Relaxed surfaces of AgZnGaS3 (Cm)

Miller indices refer to the conventional cell with roughly a = 12.9 Å, b = 3.8 Å, c = 5.6 Å, beta = 116.1°. A slab's termination, or an adsorbate's site, needn't be the most stable one. Unless it was free, the lattice is the bulk crystal's, which may come from another functional.

A (010) slab (6 Ag, 6 Ga, 18 S and 6 Zn atoms), relaxed in r2SCAN+rVV10:
36
Lattice="5.6398 0 0 0.0348 11.5926 0 0 0 23.8469" pbc="T T F"
S 1.007 5.766 6.735
S 1.469 9.4 7.052
S 1.486 2.08 7.162
Zn 0.235 3.865 7.683
Ga 0.342 7.629 7.667
Ag 0.363 11.533 7.702
Ag 2.548 5.815 8.781
Ga 2.759 1.927 8.989
Zn 2.687 9.667 8.977
S 3.929 11.584 9.031
S 4.125 3.794 9.131
S 4.258 7.779 9.148
S 1.425 2.061 10.944
S 1.156 5.789 10.941
S 1.401 9.475 10.934
Ag 5.619 11.578 10.927
Zn 5.507 3.88 11.023
Ga 5.614 7.69 11.06
Ga 2.776 1.893 12.787
Zn 2.705 9.676 12.824
S 4.203 3.678 12.912
Ag 2.781 5.782 12.92
S 4.263 7.858 12.903
S 3.994 11.586 12.905
S 1.421 1.983 14.699
S 1.322 9.591 14.716
S 1.092 5.788 14.816
Zn 5.489 3.871 14.87
Ga 5.596 7.724 14.858
Ag 5.351 0.019 15.066
Ag 3.166 5.737 16.145
Ga 3.144 1.832 16.18
Zn 3.072 9.662 16.164
S 4.323 7.876 16.685
S 4.271 3.604 16.795
S 3.844 11.562 17.112

A (112) slab (6 Ag, 6 Ga, 18 S and 6 Zn atoms), relaxed in r2SCAN+rVV10 with the first 12 atoms held:
36
Lattice="6.7244 0 0 -0.2563 9.4264 0 0 0 24.4055" pbc="T T F"
S 0.861 5.577 11.098
Zn 5.409 6.255 11.219
S 3.453 2.244 11.252
Ag 1.062 3.052 11.286
Ga 3.101 9.339 11.299
S 5.237 8.56 11.359
S 1.923 8.635 13.046
Ga 4.419 2.971 13.248
S 4.514 5.303 13.201
Ag 2.124 6.111 13.235
Zn -0.253 9.313 13.167
S 6.555 2.192 13.308
S 5.155 8.768 6.7
S 3.175 2.399 7.422
S 1.162 5.518 7.379
Zn 3.673 0.134 7.723
Ag 5.617 6.603 7.691
Ga 1.276 3.385 8.013
Ag 6.136 9.145 8.969
S 6.506 2.312 9.184
Zn 4.39 3.199 9.225
Ga 2.041 6.304 9.334
S 4.179 5.481 9.441
S 2.033 8.639 9.351
S 3.226 2.262 15.004
S 5.509 8.364 15.118
Zn 1.007 2.868 15.216
S 0.896 5.207 15.236
Ga 5.495 6.012 15.211
Ag 3.003 9.142 15.318
Zn 2.366 6.288 16.556
Ga 0.234 9.285 16.605
Ag 4.861 3.065 16.697
S 4.409 5.51 17.085
S 0.251 1.947 17.213
S 1.972 8.296 17.481

A (001) slab (3 Ag, 3 Ga, 9 S and 3 Zn atoms), relaxed in r2SCAN+rVV10 with the first 6 atoms held:
18
Lattice="3.7787 0 0 1.8894 6.4535 0 0 0 28.0811" pbc="T T F"
Ag 1.889 3.973 12.266
S 1.889 1.483 12.671
Ga 3.779 1.029 13.964
S 1.889 5.256 14.433
Zn 3.779 4.524 15.553
S 3.779 2.257 15.816
S 1.889 3.694 7.376
Ag 1.889 6.001 7.896
Ga 3.779 3.509 8.745
S 3.779 1.317 9.445
Zn 1.889 0.502 10.561
S 3.779 4.676 10.667
Ag 1.889 1.486 17.357
S 3.779 5.45 17.711
Ga 1.889 5.084 19.082
S 1.889 2.824 19.489
Zn 3.779 1.722 20.095
S 1.889 6.174 20.954

A (111) slab (5 Ag, 5 Ga, 15 S and 5 Zn atoms), relaxed in r2SCAN+rVV10 with the first 10 atoms held:
30
Lattice="6.7244 0 0 -1.318 6.6596 0 0 0 27.3837" pbc="T T F"
S -0.201 2.461 11.594
Zn 4.348 3.074 11.908
S 4.176 5.236 12.717
Ga 2.039 5.999 12.888
S 3.453 1.583 13.525
Ag 1.062 2.346 13.794
S 0.861 4.815 14.352
Zn 5.409 5.428 14.667
S -0.169 0.931 15.475
Ga 4.419 1.694 15.646
S 1.927 0.417 7.151
Ga 0.188 1.396 7.929
S 0.114 3.634 8.036
S 5.268 0.083 8.617
Ag 4.617 4.386 8.765
Zn 3.124 0.803 8.998
S 3.07 2.895 10.017
Ga 0.948 3.75 10.143
Ag 6.567 0.001 10.82
S 1.025 5.968 10.822
S 4.544 3.945 16.365
Ag 2.177 4.805 16.493
S 3.274 0.588 17.233
Zn 0.982 0.916 17.441
S 0.83 3.233 18.03
Ga 5.518 4.243 18.491
Ag 4.964 0.814 19.07
Zn 2.619 3.185 19.205
S -0.942 6.315 19.243
S 4.51 3.077 20.184
